Relaxed point defects in Ta3N5 (Cmcm)

Each is one defect in a periodic cell, named by the atoms that it adds and removes. Nearby atoms may have rearranged, and its site needn't be the most stable one. Unless it was free, the lattice is the bulk crystal's, which may come from another functional.

One interstitial Si atom (N50SiTa30, charge +2), loosely relaxed in r2SCAN:
81
Lattice="0 -10.2603 0 0 0 10.2961 -9.6818 -5.1302 0" pbc="T T T"
Ta -7.734 -11.626 0.646
Ta -3.875 -11.618 0.61
Ta -5.795 -6.482 0.605
Ta -1.934 -6.491 0.644
Ta -9.677 -6.44 0.625
N 0 -7.118 0.655
N -5.803 -12.225 0.753
N -7.747 -7.077 0.763
N -3.875 -7.092 0.758
N -1.93 -1.949 0.761
N -7.67 -9.756 1.236
N -3.888 -9.771 1.221
N 0.001 -9.73 1.219
N -5.803 -4.641 1.223
N -2 -4.625 1.238
Ta -7.743 -8.187 2.516
Ta -0.01 -8.155 2.522
Ta -5.821 -3.111 2.55
Ta -1.951 -3.061 2.519
N -7.725 -12.666 2.588
Ta -3.878 -8.241 2.55
N -5.823 -7.577 2.575
N -1.955 -7.559 2.587
N -3.863 -2.431 2.569
N -0.004 -2.329 2.569
Si -9.681 -10.488 3.303
N -9.67 -14.83 3.945
N -8.137 -9.809 3.936
N -3.849 -9.762 3.936
N -1.546 -4.679 3.93
N -5.825 -4.632 3.934
N -5.762 -12.209 4.379
N -9.679 -12.033 4.352
N -7.761 -7.137 4.385
N -3.921 -7.069 4.378
N -1.923 -2.009 4.385
Ta -3.834 -11.618 4.521
Ta -9.678 -6.47 4.498
Ta -5.849 -6.484 4.524
Ta -7.622 -11.701 4.692
Ta -2.062 -6.568 4.69
Ta -3.903 -8.909 5.783
Ta 0 -8.913 5.773
Ta -7.764 -8.844 5.825
Ta -5.776 -3.773 5.781
Ta -1.911 -3.708 5.821
N -7.743 -13.376 5.9
N -5.819 -8.291 5.89
N -9.678 -8.216 5.932
N -1.929 -8.247 5.887
N -3.855 -3.157 5.891
N -7.589 -10.703 6.408
N -3.847 -10.744 6.376
N -5.841 -5.611 6.373
N -2.085 -5.574 6.403
N -0.002 -0.445 6.385
N -5.794 -12.964 7.719
N -9.678 -12.902 7.73
Ta -3.87 -12.272 7.729
N -7.745 -7.839 7.712
N -3.877 -7.829 7.706
Ta -5.787 -7.141 7.73
N -1.929 -2.718 7.717
Ta -7.725 -12.256 7.778
Ta -9.668 -7.128 7.756
Ta -1.935 -7.122 7.779
N -7.756 -10.733 9.089
N -3.871 -10.738 9.066
N -9.681 -5.598 9.068
N -5.792 -5.607 9.066
N -1.921 -5.603 9.089
N -7.727 -13.412 9.533
N -9.676 -8.275 9.542
N -5.814 -8.277 9.528
N -1.953 -8.282 9.527
N -3.862 -3.148 9.539
Ta -0.001 -8.855 9.645
Ta -7.747 -8.885 9.683
Ta -3.887 -8.886 9.674
Ta -5.794 -3.751 9.668
Ta -1.934 -3.75 9.679

One interstitial Si atom (N50SiTa30, charge +4), loosely relaxed in r2SCAN:
81
Lattice="0 -10.2603 0 0 0 10.2961 -9.6818 -5.1302 0" pbc="T T T"
Ta -7.764 -11.726 0.575
Ta -3.844 -11.723 0.567
Ta -9.67 -6.479 0.618
Ta -1.943 -6.48 0.626
Ta -5.804 -6.428 0.642
N -5.805 -12.297 0.729
N -9.674 -12.216 0.771
N -7.776 -7.125 0.773
N -3.847 -7.11 0.771
N -1.943 -1.964 0.778
Si -5.811 -9.198 1.081
N -9.662 -14.894 1.221
N -7.39 -9.821 1.205
N -4.233 -9.821 1.204
N -1.969 -4.634 1.223
N -5.811 -4.636 1.253
N -5.808 -7.924 2.319
Ta -9.654 -13.376 2.581
N -7.735 -12.661 2.576
N -1.881 -7.563 2.58
Ta -5.815 -3.104 2.586
Ta -1.979 -3.117 2.584
N -3.888 -2.402 2.584
N -0.059 -2.428 2.591
Ta -7.9 -8.221 2.657
Ta -3.727 -8.222 2.659
N -7.874 -9.776 3.92
N -3.725 -9.774 3.922
N -0.007 -9.765 3.933
N -5.809 -4.644 3.944
N -1.915 -4.637 3.934
N -7.708 -7.07 4.296
N -3.913 -7.071 4.298
N -5.814 -12.238 4.407
N -0.009 -7.094 4.403
N -1.934 -1.963 4.405
Ta -7.762 -11.639 4.527
Ta -3.86 -11.641 4.524
Ta -1.917 -6.468 4.548
Ta -0.024 -1.339 4.543
Ta -5.811 -6.443 4.635
Ta -7.732 -8.903 5.751
Ta -3.882 -8.904 5.752
Ta -0.02 -8.867 5.768
Ta -5.811 -3.684 5.768
Ta -1.916 -3.736 5.772
N -7.758 -13.399 5.909
N -9.646 -8.262 5.92
N -5.808 -8.266 5.914
N -1.968 -8.266 5.928
N -3.858 -3.134 5.904
N -7.676 -10.726 6.367
N -3.963 -10.726 6.368
N -5.807 -5.604 6.403
N -1.946 -5.595 6.375
N -0.006 -0.464 6.376
N -5.807 -12.964 7.725
Ta -7.753 -12.246 7.698
Ta -3.851 -12.246 7.693
N -0.001 -7.802 7.718
Ta -5.805 -7.107 7.733
Ta -1.893 -7.11 7.712
N -1.93 -2.673 7.714
Ta -0.03 -1.979 7.703
N -7.715 -7.85 7.778
N -3.901 -7.847 7.778
N -7.926 -10.746 9.075
N -3.679 -10.745 9.074
N -5.814 -5.651 9.107
N -9.65 -5.608 9.076
N -1.948 -5.608 9.075
N -7.737 -13.39 9.535
Ta -7.882 -8.873 9.537
Ta -3.747 -8.874 9.536
N -1.892 -8.286 9.546
N -0.048 -3.156 9.542
N -3.881 -3.13 9.53
Ta -9.665 -14.025 9.676
N -5.808 -8.451 9.742
Ta -1.962 -3.767 9.678
Ta -5.814 -3.728 9.652

One interstitial Si atom (N50SiTa30), loosely relaxed in r2SCAN:
81
Lattice="0 -10.2603 0 0 0 10.2961 -9.6818 -5.1302 0" pbc="T T T"
Ta -7.771 -11.596 0.586
Ta -3.854 -11.639 0.605
Ta -5.812 -6.542 0.638
Ta -1.924 -6.521 0.628
Ta -0.018 -1.388 0.587
N -5.819 -12.175 0.736
N -7.773 -7.143 0.693
N 0 -7.127 0.72
N -1.941 -2 0.741
N -3.87 -7.101 0.787
N -7.806 -9.761 1.202
N -3.816 -9.798 1.207
N -0.026 -9.794 1.196
N -1.937 -4.663 1.219
N -5.84 -4.615 1.243
Ta -9.624 -13.377 2.565
Ta -5.883 -13.152 2.558
N -7.789 -12.402 2.56
Ta -7.773 -8.267 2.568
Ta -3.864 -8.287 2.561
N -5.797 -7.796 2.567
N -1.875 -7.579 2.565
Si -7.121 -5.058 2.569
Ta -1.943 -3.12 2.566
N -3.862 -2.406 2.568
N -0.015 -2.416 2.568
N -7.83 -9.762 3.93
N -3.811 -9.799 3.928
N -0.034 -9.796 3.935
N -1.927 -4.665 3.915
N -5.845 -4.631 3.898
N -3.867 -7.106 4.346
N -9.68 -12.264 4.41
N -5.825 -12.185 4.392
N -7.766 -7.147 4.439
N -1.943 -2.002 4.395
Ta -7.773 -11.592 4.549
Ta -3.861 -11.642 4.524
Ta -5.804 -6.554 4.523
Ta -1.924 -6.522 4.509
Ta -0.02 -1.388 4.541
Ta -7.762 -8.877 5.783
Ta -3.864 -8.911 5.758
Ta -0.004 -8.907 5.767
Ta -5.814 -3.78 5.772
Ta -1.95 -3.788 5.757
N -7.742 -13.438 5.914
N -5.798 -8.288 5.885
N -1.941 -8.305 5.906
N -3.888 -3.178 5.893
N -0.019 -3.187 5.927
N -3.889 -10.755 6.373
N -7.721 -10.737 6.385
N -5.798 -5.634 6.36
N -1.951 -5.634 6.362
N -0.012 -0.5 6.376
N -5.809 -12.994 7.716
Ta -7.741 -12.286 7.718
Ta -3.868 -12.284 7.714
N -3.873 -7.852 7.718
N -7.74 -7.825 7.714
N -0.003 -7.833 7.715
Ta -5.792 -7.158 7.72
Ta -1.932 -7.159 7.715
N -1.959 -2.71 7.713
Ta -0.013 -2.034 7.714
N -7.761 -10.733 9.036
N -0.018 -0.495 9.049
N -3.879 -10.751 9.056
N -5.798 -5.635 9.082
N -1.942 -5.632 9.065
N -7.74 -13.431 9.519
N -1.943 -8.302 9.528
N -3.887 -3.177 9.535
N -0.022 -3.181 9.505
N -5.802 -8.288 9.55
Ta -5.811 -3.779 9.646
Ta -7.76 -8.878 9.651
Ta -3.87 -8.902 9.667
Ta -0.01 -8.903 9.659
Ta -1.951 -3.788 9.669

One interstitial Si atom (N50SiTa30, charge +1, atomic moments summing to 0.7 μB), loosely relaxed in r2SCAN:
81
Lattice="0 -10.2603 0 0 0 10.2961 -9.6818 -5.1302 0" pbc="T T T"
Ta -7.764 -11.607 0.607
Ta -3.848 -11.628 0.601
Ta -5.789 -6.579 0.551
Ta -1.921 -6.508 0.617
Ta -0.015 -1.385 0.581
N -7.758 -7.121 0.696
N 0 -7.113 0.738
N -1.939 -1.988 0.741
N -5.808 -12.207 0.751
N -3.862 -7.103 0.765
N -7.761 -9.759 1.211
N -3.848 -9.787 1.212
N -0.029 -9.789 1.198
N -1.937 -4.656 1.217
N -5.975 -4.648 1.265
Ta -9.677 -13.375 2.564
Ta -5.813 -13.194 2.558
N -7.77 -12.535 2.565
Ta -3.872 -8.262 2.563
Ta -7.762 -8.232 2.566
N -5.797 -7.637 2.569
N -1.912 -7.569 2.565
Si -7.229 -5.121 2.567
Ta -1.926 -3.123 2.565
N -3.852 -2.416 2.567
N -0.006 -2.433 2.567
N -7.772 -9.758 3.923
N -3.842 -9.788 3.927
N -0.026 -9.791 3.931
N -5.997 -4.662 3.877
N -1.928 -4.657 3.916
N -5.811 -12.216 4.38
N -7.751 -7.118 4.432
N -3.86 -7.104 4.367
N 0.001 -7.118 4.394
N -1.94 -1.991 4.393
Ta -7.763 -11.606 4.528
Ta -3.854 -11.633 4.529
Ta -1.923 -6.508 4.52
Ta -0.017 -1.385 4.549
Ta -5.783 -6.592 4.607
Ta -7.767 -8.896 5.777
Ta -3.848 -8.914 5.767
Ta -0.002 -8.903 5.764
Ta -5.827 -3.769 5.767
Ta -1.952 -3.78 5.76
N -7.747 -13.421 5.908
N -5.795 -8.285 5.895
N -1.934 -8.301 5.905
N -3.891 -3.179 5.889
N -0.011 -3.183 5.918
N -3.881 -10.758 6.373
N -7.733 -10.744 6.376
N -5.752 -5.617 6.376
N -1.946 -5.627 6.365
N -0.012 -0.496 6.374
N -5.816 -13.013 7.714
Ta -7.747 -12.288 7.719
Ta -3.866 -12.298 7.712
N -3.865 -7.853 7.719
N -7.735 -7.819 7.714
N 0 -7.836 7.716
Ta -5.786 -7.159 7.721
Ta -1.928 -7.153 7.716
N -1.955 -2.71 7.712
Ta 0 -2.031 7.714
N -0.007 -0.493 9.049
N -3.871 -10.757 9.054
N -7.761 -10.742 9.051
N -5.763 -5.618 9.063
N -1.94 -5.626 9.064
N -7.744 -13.416 9.527
N -5.799 -8.286 9.542
N -1.936 -8.3 9.53
N -3.891 -3.176 9.539
N -0.014 -3.179 9.511
Ta -7.766 -8.894 9.653
Ta -3.853 -8.908 9.66
Ta -0.007 -8.902 9.658
Ta -5.823 -3.766 9.653
Ta -1.952 -3.78 9.666

One interstitial Si atom (N50SiTa30, charge +3, atomic moments summing to 0.6 μB), loosely relaxed in r2SCAN:
81
Lattice="0 -10.2603 0 0 0 10.2961 -9.6818 -5.1302 0" pbc="T T T"
Ta -7.729 -11.63 0.645
Ta -3.882 -11.619 0.608
Ta -9.677 -6.472 0.606
Ta -5.789 -6.485 0.602
Ta -1.944 -6.498 0.643
N 0 -7.094 0.743
N -5.806 -12.227 0.752
N -7.743 -7.081 0.754
N -3.873 -7.095 0.756
N -1.933 -1.952 0.754
N -7.702 -9.759 1.246
N -3.887 -9.773 1.216
N -0.002 -9.758 1.214
N -5.802 -4.644 1.216
N -1.976 -4.63 1.247
Ta -3.878 -8.255 2.544
Ta -0.008 -8.25 2.518
Ta -7.731 -8.177 2.507
Ta -5.819 -3.124 2.541
Ta -1.959 -3.048 2.508
N -7.733 -12.694 2.583
N -5.817 -7.568 2.569
N -1.948 -7.573 2.588
N -3.867 -2.426 2.562
N -0.001 -2.341 2.568
Si -9.679 -10.395 3.455
N -8.13 -9.782 3.94
N -3.846 -9.76 3.938
N -1.546 -4.651 3.938
N -5.818 -4.631 3.934
N -9.668 -14.842 3.965
N -9.68 -11.984 4.268
N -5.756 -12.204 4.367
N -7.76 -7.141 4.391
N -3.926 -7.069 4.372
N -1.924 -2.012 4.387
Ta -3.826 -11.617 4.52
Ta -9.68 -6.492 4.506
Ta -5.852 -6.485 4.521
Ta -7.603 -11.715 4.662
Ta -2.077 -6.587 4.66
Ta -3.9 -8.909 5.785
Ta -0.001 -8.928 5.802
Ta -7.752 -8.83 5.849
Ta -5.781 -3.779 5.779
Ta -1.93 -3.702 5.846
N -7.755 -13.361 5.869
N -5.812 -8.289 5.892
N -9.68 -8.215 5.937
N -1.918 -8.233 5.862
N -3.864 -3.155 5.893
N -7.577 -10.707 6.383
N -3.844 -10.742 6.374
N -5.85 -5.61 6.373
N -2.098 -5.578 6.381
N -0.01 -0.453 6.394
N -5.808 -12.962 7.713
N -9.677 -12.905 7.722
Ta -3.883 -12.267 7.734
N -7.74 -7.838 7.717
N -3.863 -7.827 7.706
Ta -5.776 -7.137 7.734
N -1.934 -2.714 7.718
Ta -7.728 -12.239 7.772
Ta -9.67 -7.132 7.755
Ta -1.93 -7.107 7.775
N -7.762 -10.729 9.089
N -3.872 -10.738 9.063
N -9.679 -5.589 9.064
N -5.795 -5.607 9.063
N -1.911 -5.598 9.09
N -7.739 -13.401 9.537
N -9.678 -8.273 9.54
N -5.807 -8.283 9.527
N -1.94 -8.272 9.533
N -3.868 -3.153 9.535
Ta -7.742 -8.883 9.682
Ta -3.878 -8.887 9.668
Ta 0 -8.86 9.655
Ta -5.803 -3.753 9.665
Ta -1.94 -3.75 9.681
